Relaxed structures from a DFT study of the reaction N-H* + SiMe2(NMe2)2 → N-SiMe(NMe2)2* + CH4 (first ligand exchange) on β-Si3N4(0001) with 6.0 NH2 and 6.0 NH per nm²

They can include metastable forms and reference structures, such as a clean host or a free molecule. Learned potentials proposed many of the starting structures, and made any amorphous part.

A slab (C6H63N71Si46), relaxed in r2SCAN+rVV10 with the first 60 atoms held:
186
Lattice="13.1581 0 0 -6.5791 11.3953 0 0 0 27.5" pbc="T T F"
H 10.907 0.976 6
H 6.859 1.361 6
H 1.971 1.461 6
H 4.328 4.775 6
H 0.28 5.159 6
H 8.55 5.26 6
H -2.251 8.573 6
H 6.859 8.958 6
H 1.971 9.058 6
H 4.546 1.866 6.36
H -0.657 2.727 6.36
H 9.269 3.005 6.359
H -2.033 5.664 6.36
H 5.922 6.525 6.36
H 2.689 6.803 6.359
H 4.546 9.463 6.36
H -0.657 10.323 6.36
H -3.89 10.602 6.359
N 8.772 0 7.197
Si 10.487 0.212 7.197
Si 7.731 1.379 7.197
Si 1.52 2.207 7.197
N -0.203 2.392 7.197
N 4.609 2.426 7.197
N 8.752 2.779 7.197
N 2.193 3.798 7.197
Si 3.908 4.011 7.197
Si 1.152 5.177 7.197
Si 8.099 6.006 7.197
N -1.97 6.225 7.197
N 6.376 6.191 7.197
N 2.173 6.577 7.197
N -4.386 7.597 7.197
Si -2.672 7.809 7.197
Si 7.731 8.975 7.197
Si 1.52 9.804 7.197
N -0.203 9.989 7.197
N 4.609 10.023 7.197
N -4.406 10.375 7.197
N 4.386 0 8.649
N 10.985 1.02 8.649
N 1.97 1.372 8.649
N 6.783 1.406 8.649
Si 5.059 1.591 8.649
Si -1.152 2.42 8.649
Si 9.251 3.586 8.649
N -2.193 3.799 8.649
N 4.406 4.818 8.649
N 0.203 5.205 8.649
N 8.549 5.171 8.649
Si -1.52 5.389 8.649
Si 5.427 6.218 8.649
Si 2.672 7.384 8.649
N 4.386 7.597 8.649
N -2.173 8.617 8.649
N 1.97 8.969 8.649
N 6.782 9.003 8.649
Si 5.059 9.188 8.649
Si -1.152 10.017 8.649
Si -3.908 11.183 8.649
N 8.772 0.001 10.131
Si 10.493 0.2 10.102
Si 7.738 1.39 10.102
Si 1.506 2.207 10.102
N -0.219 2.391 10.095
N 4.618 2.413 10.095
N 8.759 2.792 10.094
N 2.193 3.798 10.131
Si 3.914 3.999 10.102
Si 1.159 5.188 10.102
Si 8.085 6.006 10.102
N -1.962 6.211 10.095
N 6.36 6.19 10.095
N 2.18 6.591 10.094
N -4.386 7.597 10.132
Si -2.665 7.797 10.101
Si 7.738 8.987 10.101
Si 1.506 9.805 10.101
N -0.219 9.989 10.094
N 4.618 10.01 10.095
N -4.398 10.389 10.095
N 4.387 0 11.649
N 10.99 1.002 11.557
N 1.952 1.376 11.557
N 6.796 1.418 11.557
Si 5.076 1.587 11.557
Si -1.163 2.407 11.557
Si 9.246 3.601 11.556
N -2.194 3.797 11.65
N 4.411 4.801 11.556
N 0.215 5.214 11.556
N 8.532 5.174 11.556
Si -1.504 5.384 11.556
Si 5.415 6.207 11.556
Si 2.667 7.402 11.555
N -2.167 8.599 11.554
N 1.953 8.975 11.554
N 6.795 9.017 11.556
Si 5.075 9.185 11.558
Si -1.162 10.005 11.556
Si -3.911 11.199 11.556
N 4.386 7.598 11.65
N -0.157 2.419 12.94
N 4.562 2.454 12.938
N 8.752 2.724 12.938
N -2.013 6.25 12.938
N 6.423 6.219 12.937
N 2.175 6.519 12.931
N -0.157 10.014 12.938
N 4.563 10.05 12.942
N -4.401 10.32 12.937
Si 10.476 0.228 13.021
Si 7.722 1.362 13.021
Si 1.538 2.208 13.021
Si 3.897 4.026 13.02
Si 1.144 5.16 13.019
Si 8.117 6.006 13.019
Si -2.68 7.821 13.015
Si 7.728 8.957 13.016
Si 1.538 9.804 13.02
N 8.772 0 13.191
N 2.193 3.798 13.186
N -4.383 7.595 13.182
H 4.148 1.821 13.621
H 9.509 2.682 13.62
H -0.499 3.091 13.625
H -2.424 5.618 13.625
H 2.928 6.486 13.617
H 6.083 6.894 13.621
H 4.133 9.415 13.616
H -3.642 10.276 13.617
H -0.499 10.687 13.623
N 10.91 1.136 14.427
N 6.719 1.296 14.427
N 2.097 1.374 14.428
N 4.34 4.93 14.426
N 0.15 5.099 14.435
N 8.675 5.175 14.429
N -2.238 8.723 14.423
N 6.726 8.891 14.423
N 2.101 8.954 14.411
H 1.729 8.023 14.542
H 6.057 9.639 14.537
H 1.787 0.421 14.557
H 11.888 1.334 14.582
H 6.055 2.045 14.564
H 8.362 4.223 14.562
H 5.321 5.125 14.565
H -0.507 5.855 14.568
H -1.254 8.899 14.565
H 10.447 0.842 15.275
H 7.204 1.064 15.282
H 2.028 1.906 15.285
H 3.894 4.627 15.281
H 0.667 4.912 15.284
H 8.608 5.71 15.283
H -2.686 8.412 15.274
H 7.224 8.707 15.283
H 2.062 9.473 15.278
H 2.727 6.748 16.142
H 4.374 8.415 16.198
H 4.623 10.156 16.169
H -0.425 10.107 16.288
C 4.475 9.294 16.833
H 1.136 10.671 16.894
H -1.21 7.836 16.994
C 2.654 6.652 17.227
C 0.243 10.104 17.16
H 1.91 5.881 17.446
H 5.39 9.187 17.437
N 0.602 8.758 17.544
H 3.615 6.289 17.599
N 3.3 9.489 17.656
H 10.051 0.19 17.805
C -0.55 7.943 17.865
H -0.278 10.645 17.967
Si 2.173 8.251 18.063
H -0.244 6.937 18.162
C 3.371 10.699 18.447
H -1.148 8.366 18.688
H 2.467 10.83 19.045
H 4.231 10.696 19.134
C 2.151 7.945 19.914
H 1.388 7.211 20.186
H 3.114 7.563 20.265
H 1.932 8.857 20.474

A slab (C6H63N71Si46), relaxed in r2SCAN+rVV10 with the first 60 atoms held:
186
Lattice="13.1581 0 0 -6.5791 11.3953 0 0 0 27.5" pbc="T T F"
H 10.907 0.976 6
H 6.859 1.361 6
H 1.971 1.461 6
H 4.328 4.775 6
H 0.28 5.159 6
H 8.55 5.26 6
H -2.251 8.573 6
H 6.859 8.958 6
H 1.971 9.058 6
H 4.546 1.866 6.36
H -0.657 2.727 6.36
H 9.269 3.005 6.359
H -2.033 5.664 6.36
H 5.922 6.525 6.36
H 2.689 6.803 6.359
H 4.546 9.463 6.36
H -0.657 10.323 6.36
H -3.89 10.602 6.359
N 8.772 0 7.197
Si 10.487 0.212 7.197
Si 7.731 1.379 7.197
Si 1.52 2.207 7.197
N -0.203 2.392 7.197
N 4.609 2.426 7.197
N 8.752 2.779 7.197
N 2.193 3.798 7.197
Si 3.908 4.011 7.197
Si 1.152 5.177 7.197
Si 8.099 6.006 7.197
N -1.97 6.225 7.197
N 6.376 6.191 7.197
N 2.173 6.577 7.197
N -4.386 7.597 7.197
Si -2.672 7.809 7.197
Si 7.731 8.975 7.197
Si 1.52 9.804 7.197
N -0.203 9.989 7.197
N 4.609 10.023 7.197
N -4.406 10.375 7.197
N 4.386 0 8.649
N 10.985 1.02 8.649
N 1.97 1.372 8.649
N 6.783 1.406 8.649
Si 5.059 1.591 8.649
Si -1.152 2.42 8.649
Si 9.251 3.586 8.649
N -2.193 3.799 8.649
N 4.406 4.818 8.649
N 0.203 5.205 8.649
N 8.549 5.171 8.649
Si -1.52 5.389 8.649
Si 5.427 6.218 8.649
Si 2.672 7.384 8.649
N 4.386 7.597 8.649
N -2.173 8.617 8.649
N 1.97 8.969 8.649
N 6.782 9.003 8.649
Si 5.059 9.188 8.649
Si -1.152 10.017 8.649
Si -3.908 11.183 8.649
N 8.772 0 10.133
Si 10.493 0.2 10.102
Si 7.738 1.39 10.102
Si 1.506 2.207 10.102
N -0.219 2.391 10.095
N 4.618 2.413 10.095
N 8.76 2.792 10.094
N 2.193 3.798 10.132
Si 3.915 3.998 10.102
Si 1.159 5.189 10.102
Si 8.085 6.006 10.102
N -1.962 6.211 10.095
N 6.36 6.19 10.095
N 2.181 6.59 10.093
N -4.386 7.597 10.133
Si -2.664 7.798 10.102
Si 7.738 8.987 10.102
Si 1.505 9.804 10.102
N -0.219 9.989 10.094
N 4.618 10.01 10.095
N -4.398 10.389 10.095
N 4.386 0 11.648
N 10.991 1.002 11.557
N 1.952 1.375 11.556
N 6.796 1.42 11.557
Si 5.076 1.586 11.556
Si -1.163 2.409 11.556
Si 9.246 3.601 11.556
N -2.194 3.798 11.649
N 4.413 4.8 11.556
N 0.215 5.216 11.556
N 8.531 5.174 11.556
Si -1.505 5.385 11.556
Si 5.416 6.207 11.556
Si 2.668 7.401 11.553
N 4.387 7.598 11.648
N -2.166 8.599 11.557
N 1.95 8.973 11.555
N 6.795 9.017 11.557
Si 5.075 9.185 11.557
Si -1.161 10.006 11.556
Si -3.911 11.197 11.556
N -0.156 2.423 12.937
N 4.561 2.451 12.937
N 8.753 2.725 12.938
N -2.018 6.249 12.939
N 6.422 6.219 12.938
N 2.185 6.508 12.927
N -0.155 10.025 12.937
N 4.563 10.05 12.941
N -4.402 10.319 12.938
Si 10.478 0.229 13.021
Si 7.723 1.363 13.021
Si 1.538 2.206 13.02
Si 3.898 4.023 13.018
Si 1.145 5.156 13.017
Si 8.116 6.006 13.02
Si -2.681 7.823 13.019
Si 7.725 8.958 13.019
Si 1.54 9.806 13.023
N 8.774 0.001 13.194
N 2.194 3.795 13.187
N -4.385 7.595 13.185
H 4.143 1.818 13.619
H 9.511 2.681 13.619
H -0.496 3.1 13.62
H -2.432 5.616 13.622
H 2.952 6.452 13.598
H 6.082 6.895 13.621
H 4.131 9.413 13.611
H -3.644 10.27 13.618
H -0.491 10.71 13.614
N 10.925 1.139 14.421
N 6.714 1.299 14.422
N 2.095 1.37 14.427
N 4.339 4.929 14.424
N 0.149 5.101 14.431
N 8.675 5.174 14.428
N -2.235 8.73 14.422
N 2.101 8.933 14.391
N 6.722 8.89 14.429
H 6.046 2.046 14.549
H 1.81 7.968 14.455
H -1.256 8.96 14.522
H 1.787 0.417 14.553
H 11.904 1.348 14.552
H 8.361 4.223 14.562
H 5.319 5.132 14.562
H -0.513 5.854 14.557
H 6.053 9.638 14.551
H 10.486 0.846 15.282
H 7.194 1.075 15.282
H 2.024 1.901 15.284
H 3.895 4.63 15.28
H 0.66 4.915 15.283
H 8.61 5.71 15.282
H -2.624 8.388 15.29
H 7.226 8.701 15.284
H 2.133 9.374 15.301
H 2.901 6.878 16.155
H 2.144 11.357 16.338
H 4.333 10.207 16.425
H -0.051 8.321 16.453
C 2.721 6.692 17.216
H 2.099 5.795 17.293
H 0.816 10.752 17.335
C 1.897 10.891 17.305
N 2.586 9.629 17.449
C 4.028 9.773 17.388
C 0.071 8.182 17.53
H 4.516 8.803 17.479
H 3.683 6.465 17.681
H -0.388 7.224 17.793
Si 1.879 8.158 18.012
H -0.499 8.962 18.04
H 8.753 0.215 18.091
H 4.412 10.424 18.188
N 2.124 8.016 19.722
H 2.215 5.921 19.753
H 2.007 10.081 20.038
C 1.961 6.753 20.411
C 1.836 9.148 20.578
H 0.933 6.596 20.774
H 0.798 9.151 20.948
H 2.624 6.701 21.283
H 2.494 9.144 21.455

A slab (C6H63N71Si46), relaxed in r2SCAN+rVV10 with the first 60 atoms held:
186
Lattice="13.1581 0 0 -6.5791 11.3953 0 0 0 27.5" pbc="T T F"
H 10.907 0.976 6
H 6.859 1.361 6
H 1.971 1.461 6
H 4.328 4.775 6
H 0.28 5.159 6
H 8.55 5.26 6
H -2.251 8.573 6
H 6.859 8.958 6
H 1.971 9.058 6
H 4.546 1.866 6.36
H -0.657 2.727 6.36
H 9.268 3.005 6.359
H -2.033 5.664 6.36
H 5.922 6.525 6.36
H 2.69 6.803 6.359
H 4.546 9.463 6.36
H -0.657 10.323 6.36
H -3.89 10.602 6.359
N 8.772 0 7.197
Si 10.487 0.212 7.197
Si 7.731 1.378 7.197
Si 1.52 2.207 7.197
N -0.203 2.392 7.197
N 4.609 2.426 7.197
N 8.752 2.779 7.197
N 2.193 3.798 7.197
Si 3.908 4.011 7.197
Si 1.152 5.177 7.197
Si 8.099 6.006 7.197
N -1.97 6.225 7.197
N 6.376 6.19 7.197
N 2.173 6.577 7.197
N -4.386 7.597 7.197
Si -2.672 7.809 7.197
Si 7.731 8.975 7.197
Si 1.52 9.804 7.197
N -0.203 9.989 7.197
N 4.609 10.023 7.197
N -4.406 10.375 7.197
N 4.386 0 8.649
N 10.985 1.02 8.649
N 1.97 1.372 8.649
N 6.782 1.406 8.649
Si 5.059 1.591 8.649
Si -1.152 2.42 8.649
Si 9.251 3.586 8.649
N -2.193 3.798 8.649
N 4.406 4.818 8.649
N 0.203 5.205 8.649
N 8.549 5.171 8.649
Si -1.52 5.39 8.649
Si 5.427 6.218 8.649
Si 2.672 7.384 8.649
N 4.386 7.597 8.649
N -2.173 8.617 8.649
N 1.97 8.969 8.649
N 6.782 9.003 8.649
Si 5.059 9.188 8.649
Si -1.152 10.017 8.649
Si -3.908 11.183 8.649
N 8.772 0 10.133
Si 10.493 0.2 10.103
Si 7.738 1.39 10.102
Si 1.506 2.207 10.102
N -0.219 2.391 10.095
N 4.617 2.413 10.095
N 8.76 2.792 10.095
N 2.193 3.798 10.131
Si 3.914 3.999 10.102
Si 1.159 5.189 10.102
Si 8.085 6.006 10.102
N -1.963 6.211 10.095
N 6.36 6.19 10.095
N 2.181 6.59 10.094
N -4.386 7.597 10.132
Si -2.665 7.798 10.102
Si 7.738 8.987 10.102
Si 1.506 9.804 10.102
N -0.219 9.99 10.095
N 4.617 10.01 10.095
N -4.398 10.389 10.094
N 4.387 0.001 11.649
N 10.99 1.002 11.559
N 1.951 1.375 11.557
N 6.795 1.422 11.557
Si 5.075 1.588 11.556
Si -1.163 2.407 11.557
Si 9.247 3.601 11.557
N -2.193 3.798 11.648
N 4.412 4.8 11.558
N 0.215 5.216 11.555
N 8.531 5.174 11.557
Si -1.505 5.384 11.555
Si 5.416 6.207 11.557
Si 2.667 7.4 11.555
N 4.386 7.597 11.649
N -2.166 8.599 11.557
N 1.95 8.973 11.555
N 6.795 9.017 11.556
Si 5.074 9.184 11.557
Si -1.161 10.006 11.557
Si -3.91 11.198 11.555
N -0.158 2.419 12.94
N 4.559 2.452 12.938
N 8.757 2.724 12.939
N -2.018 6.248 12.937
N 6.421 6.219 12.939
N 2.18 6.51 12.93
N -0.156 10.022 12.939
N 4.559 10.046 12.94
N -4.4 10.32 12.936
Si 10.477 0.225 13.023
Si 7.725 1.363 13.019
Si 1.536 2.205 13.021
Si 3.895 4.025 13.02
Si 1.143 5.155 13.017
Si 8.116 6.007 13.02
Si -2.68 7.822 13.019
Si 7.727 8.959 13.016
Si 1.54 9.804 13.024
N 8.772 0.001 13.188
N 2.192 3.794 13.185
N -4.385 7.596 13.184
H 4.139 1.818 13.618
H 9.514 2.679 13.621
H -0.497 3.095 13.624
H -2.434 5.615 13.62
H 2.937 6.466 13.61
H 6.083 6.898 13.621
H 4.125 9.413 13.613
H -3.645 10.277 13.619
H -0.495 10.704 13.617
N 10.919 1.121 14.435
N 6.715 1.307 14.423
N 2.097 1.372 14.429
N 4.333 4.93 14.43
N 0.143 5.09 14.426
N 8.676 5.175 14.429
N -2.235 8.723 14.426
N 2.102 8.945 14.404
N 6.724 8.895 14.422
H 6.045 2.056 14.53
H -0.523 5.841 14.548
H 1.781 7.988 14.473
H -1.254 8.932 14.546
H 6.05 9.639 14.535
H 1.783 0.421 14.56
H 11.899 1.327 14.565
H 8.365 4.224 14.562
H 5.314 5.133 14.562
H 10.497 0.776 15.287
H 7.218 1.141 15.284
H 2.026 1.907 15.283
H 3.907 4.596 15.284
H 0.654 4.913 15.281
H 8.608 5.711 15.283
H -2.654 8.394 15.285
H 7.225 8.717 15.281
H 2.026 9.411 15.305
H 4.171 8.325 16.185
H -0.062 10.411 16.203
H 2.4 6.801 16.351
H 8.556 0.331 16.714
H -0.202 8.775 16.846
H 5.073 9.722 16.782
C 4.753 8.696 17.03
H 0.798 6.771 17.089
H 5.659 8.081 17.108
C 0.145 9.783 17.079
C 1.866 6.865 17.302
N 1.567 9.773 17.38
C 2.08 11.108 17.617
H 2.158 6.003 17.907
H -0.461 10.172 17.913
H 3.141 11.066 17.869
Si 2.291 8.431 18.227
N 3.992 8.654 18.262
H 8.133 0.236 18.43
H 5.069 10.19 19.248
C 4.744 9.147 19.393
H 5.65 8.547 19.55
H 0.591 8.073 19.964
C 1.657 8.317 19.983
H 4.152 9.104 20.306
H 1.762 9.259 20.526
H 2.16 7.536 20.56

A slab (C5H59N71Si46), relaxed in r2SCAN+rVV10 with the first 60 atoms held:
181
Lattice="13.1581 0 0 -6.5791 11.3953 0 0 0 27.5" pbc="T T F"
H 10.907 0.976 6
H 6.859 1.361 6
H 1.971 1.461 6
H 4.328 4.775 6
H 0.28 5.159 6
H 8.55 5.26 6
H -2.251 8.573 6
H 6.859 8.958 6
H 1.971 9.058 6
H 4.546 1.866 6.36
H -0.657 2.727 6.36
H 9.269 3.005 6.359
H -2.033 5.664 6.36
H 5.922 6.525 6.36
H 2.689 6.803 6.359
H 4.546 9.463 6.36
H -0.657 10.323 6.36
H -3.89 10.602 6.359
N 8.772 0 7.197
Si 10.487 0.212 7.197
Si 7.731 1.379 7.197
Si 1.52 2.207 7.197
N -0.203 2.392 7.197
N 4.609 2.426 7.197
N 8.752 2.779 7.197
N 2.193 3.798 7.197
Si 3.908 4.011 7.197
Si 1.152 5.177 7.197
Si 8.099 6.006 7.197
N -1.97 6.225 7.197
N 6.376 6.191 7.197
N 2.173 6.577 7.197
N -4.386 7.597 7.197
Si -2.672 7.809 7.197
Si 7.731 8.975 7.197
Si 1.52 9.804 7.197
N -0.203 9.989 7.197
N 4.609 10.023 7.197
N -4.406 10.375 7.197
N 4.386 0 8.649
N 10.985 1.02 8.649
N 1.97 1.372 8.649
N 6.783 1.406 8.649
Si 5.059 1.591 8.649
Si -1.152 2.42 8.649
Si 9.251 3.586 8.649
N -2.193 3.799 8.649
N 4.406 4.818 8.649
N 0.203 5.205 8.649
N 8.549 5.171 8.649
Si -1.52 5.389 8.649
Si 5.427 6.218 8.649
Si 2.672 7.384 8.649
N 4.386 7.597 8.649
N -2.173 8.617 8.649
N 1.97 8.969 8.649
N 6.782 9.003 8.649
Si 5.059 9.188 8.649
Si -1.152 10.017 8.649
Si -3.908 11.183 8.649
Si 10.492 0.2 10.104
Si 7.74 1.389 10.101
Si 1.504 2.208 10.1
N -0.22 2.391 10.094
N 4.618 2.414 10.091
N 8.763 2.791 10.094
N 2.192 3.8 10.13
Si 3.913 3.998 10.099
Si 1.158 5.191 10.101
Si 8.085 6.006 10.102
N -1.962 6.212 10.095
N 6.36 6.19 10.095
N 2.179 6.594 10.097
N -4.386 7.596 10.13
Si -2.664 7.798 10.101
Si 7.738 8.986 10.1
Si 1.506 9.8 10.112
N -0.217 9.987 10.093
N 4.614 10.007 10.097
N -4.399 10.387 10.091
N 2.193 11.392 10.137
Si 5.078 1.584 11.548
Si -3.909 11.2 11.547
N 4.387 0.001 11.635
N 10.99 0.998 11.561
N 1.951 1.375 11.551
N 6.798 1.424 11.554
Si -1.164 2.407 11.556
Si 9.249 3.601 11.556
N -2.191 3.8 11.648
N 4.413 4.797 11.555
N 0.214 5.222 11.556
N 8.529 5.172 11.557
Si -1.506 5.388 11.557
Si 5.416 6.204 11.556
Si 2.664 7.4 11.56
N -2.164 8.6 11.553
N 1.939 8.97 11.581
N 6.792 9.016 11.553
Si 5.072 9.18 11.557
Si -1.162 10.009 11.553
N 4.384 7.593 11.651
N -0.156 2.423 12.934
N 4.55 2.44 12.926
N 8.767 2.719 12.936
N 6.418 6.219 12.94
N -2.021 6.254 12.941
N 2.192 6.501 12.943
N -0.164 10.045 12.938
N 4.555 10.042 12.939
N -4.398 10.325 12.926
Si 10.477 0.223 13.027
Si 7.724 1.367 13.021
Si 1.536 2.201 13.017
Si 3.897 4.011 13.01
Si 1.143 5.145 13.016
Si 8.114 6.009 13.018
Si -2.687 7.83 13.015
Si 7.729 8.968 13.009
Si 1.526 9.811 13.057
N 8.772 0.001 13.206
N 2.195 3.789 13.177
N 8.768 7.598 13.175
H 4.132 1.806 13.607
H 9.521 2.676 13.621
H -0.488 3.103 13.618
H -2.454 5.622 13.614
H 2.98 6.395 13.584
H 6.082 6.899 13.621
H -3.644 10.274 13.61
H -0.505 10.735 13.608
H 4.224 9.417 13.67
H 1.802 7.912 14.261
N 10.95 1.117 14.429
N 6.695 1.34 14.404
N 2.096 1.37 14.425
N 4.342 4.905 14.42
N 0.136 5.067 14.415
N 8.677 5.178 14.425
N -2.264 8.758 14.407
N 6.75 8.915 14.427
H 11.935 1.335 14.503
H 6.021 2.09 14.47
H -0.557 5.795 14.515
N 1.939 8.906 14.466
H -1.294 9.019 14.513
H 1.785 0.419 14.56
H 8.374 4.224 14.559
H 5.322 5.114 14.55
H 6.073 9.649 14.584
H 10.604 0.725 15.294
H 7.169 1.19 15.282
H 2.028 1.907 15.278
H 3.913 4.58 15.275
H 0.646 4.937 15.279
H 8.621 5.71 15.282
H -2.651 8.422 15.278
H 7.276 8.719 15.268
H 3.966 7.055 15.741
H -0.111 7.673 15.66
Si 2.294 9.204 16.114
H 8.81 0.341 16.193
H 5.552 7.659 16.191
C 4.497 7.659 16.478
N 3.969 9.012 16.504
H 0.677 10.97 16.537
C 0.069 7.65 16.733
C 1.756 10.893 16.697
N 1.448 7.982 17.017
H 5.766 9.972 17.023
H -0.167 6.64 17.093
H -0.644 8.34 17.218
C 4.727 9.887 17.369
H 4.301 10.89 17.382
H 4.405 7.157 17.455
H 1.932 10.995 17.771
C 1.736 7.876 18.435
H 4.765 9.526 18.411
H 2.762 8.18 18.643
H 1.613 6.842 18.78
H 1.067 8.504 19.047

A slab (C5H59N71Si46), relaxed in r2SCAN+rVV10 with the first 60 atoms held:
181
Lattice="13.1581 0 0 -6.5791 11.3953 0 0 0 27.5" pbc="T T F"
H 10.907 0.976 6
H 6.859 1.361 6
H 1.971 1.461 6
H 4.328 4.775 6
H 0.28 5.159 6
H 8.55 5.26 6
H -2.251 8.573 6
H 6.859 8.958 6
H 1.971 9.058 6
H 4.546 1.866 6.36
H -0.657 2.727 6.36
H 9.269 3.005 6.359
H -2.033 5.664 6.36
H 5.922 6.525 6.36
H 2.689 6.803 6.359
H 4.546 9.463 6.36
H -0.657 10.323 6.36
H -3.89 10.602 6.359
N 8.772 0 7.197
Si 10.487 0.212 7.197
Si 7.731 1.379 7.197
Si 1.52 2.207 7.197
N -0.203 2.392 7.197
N 4.609 2.426 7.197
N 8.752 2.779 7.197
N 2.193 3.798 7.197
Si 3.908 4.011 7.197
Si 1.152 5.177 7.197
Si 8.099 6.006 7.197
N -1.97 6.225 7.197
N 6.376 6.191 7.197
N 2.173 6.577 7.197
N -4.386 7.597 7.197
Si -2.672 7.809 7.197
Si 7.731 8.975 7.197
Si 1.52 9.804 7.197
N -0.203 9.989 7.197
N 4.609 10.023 7.197
N -4.406 10.375 7.197
N 4.386 0 8.649
N 10.985 1.02 8.649
N 1.97 1.372 8.649
N 6.783 1.406 8.649
Si 5.059 1.591 8.649
Si -1.152 2.42 8.649
Si 9.251 3.586 8.649
N -2.193 3.799 8.649
N 4.406 4.818 8.649
N 0.203 5.205 8.649
N 8.549 5.171 8.649
Si -1.52 5.389 8.649
Si 5.427 6.218 8.649
Si 2.672 7.384 8.649
N 4.386 7.597 8.649
N -2.173 8.617 8.649
N 1.97 8.969 8.649
N 6.782 9.003 8.649
Si 5.059 9.188 8.649
Si -1.152 10.017 8.649
Si -3.908 11.183 8.649
Si 10.492 0.2 10.101
Si 7.739 1.389 10.1
Si 1.505 2.208 10.102
N -0.218 2.392 10.095
N 4.614 2.412 10.092
N 8.762 2.791 10.093
N 2.192 3.8 10.132
Si 3.913 3.998 10.1
Si 1.159 5.19 10.103
Si 8.085 6.007 10.101
N -1.96 6.212 10.094
N 6.36 6.191 10.094
N 2.181 6.593 10.097
N -4.386 7.597 10.13
Si -2.665 7.797 10.101
Si 7.737 8.987 10.101
Si 1.506 9.801 10.111
N -0.219 9.986 10.095
N 4.614 10.008 10.096
N -4.401 10.389 10.093
N 2.193 11.392 10.131
Si 5.073 1.581 11.548
N 10.99 1.002 11.553
N 1.949 1.377 11.557
N 6.792 1.424 11.551
Si -1.162 2.407 11.557
Si 9.251 3.603 11.552
N -2.189 3.799 11.644
N 4.414 4.797 11.555
N 0.219 5.224 11.561
N 8.532 5.174 11.554
Si -1.502 5.386 11.556
Si 5.416 6.205 11.555
Si 2.667 7.402 11.559
N -2.167 8.597 11.555
N 1.942 8.97 11.578
N 6.793 9.017 11.556
Si 5.073 9.185 11.558
Si -1.166 10.005 11.554
Si -3.915 11.199 11.554
N -2.197 11.393 11.639
N 4.386 7.597 11.652
N -0.159 2.42 12.939
N 4.556 2.436 12.931
N 8.762 2.728 12.932
N -2.02 6.249 12.937
N 6.424 6.22 12.934
N 2.197 6.51 12.945
N -0.167 10.038 12.938
N 4.553 10.053 12.939
N -4.404 10.321 12.936
Si 10.469 0.236 13.019
Si 7.724 1.374 13.011
Si 1.535 2.207 13.023
Si 3.903 4.01 13.012
Si 1.146 5.156 13.025
Si 8.118 6.004 13.017
Si -2.685 7.821 13.015
Si 7.726 8.958 13.014
Si 1.527 9.819 13.046
N 8.764 0.008 13.171
N 2.197 3.796 13.188
N 8.77 7.595 13.18
H 4.141 1.805 13.615
H 9.518 2.67 13.614
H -0.506 3.082 13.632
H -2.435 5.616 13.62
H 2.988 6.403 13.58
H 6.083 6.893 13.62
H 4.169 9.423 13.64
H -3.646 10.273 13.616
H -0.517 10.715 13.615
H 1.792 7.952 14.3
N 10.879 1.136 14.432
N 6.735 1.34 14.431
N 2.096 1.374 14.43
N 4.376 4.9 14.413
N 0.145 5.107 14.432
N 8.676 5.175 14.425
N -2.246 8.73 14.415
N 6.722 8.904 14.424
H 6.074 2.099 14.532
H 5.362 5.093 14.523
H -0.52 5.862 14.537
H -1.268 8.947 14.535
N 1.966 8.945 14.477
H 6.093 9.685 14.548
H 1.785 0.422 14.563
H 11.856 1.325 14.601
H 8.382 4.218 14.557
H 10.423 0.722 15.24
H 7.285 1.224 15.273
H 2.029 1.908 15.285
H 3.962 4.575 15.275
H 0.658 4.961 15.291
H 8.618 5.706 15.283
H -2.663 8.41 15.278
H 7.229 8.711 15.278
H 3.361 7.027 15.624
H -0.278 10.759 15.96
H 4.504 9.227 16.055
Si 1.777 9.346 16.141
C 2.987 6.868 16.634
H -0.609 9.164 16.635
C 0.098 9.995 16.644
N 2.962 10.55 16.595
H 5.06 10.81 16.611
H 2.565 5.852 16.675
C 4.308 10.026 16.772
N 1.995 7.852 16.992
H 3.854 6.883 17.315
H 8.271 0.639 17.373
H 9.993 1.013 17.462
C 9.255 0.206 17.553
H 0.087 10.418 17.651
H 4.466 9.617 17.783
C 1.564 7.699 18.365
H 1.128 6.703 18.526
H 0.806 8.437 18.625
H 2.708 11.253 18.599
H 2.399 7.806 19.076
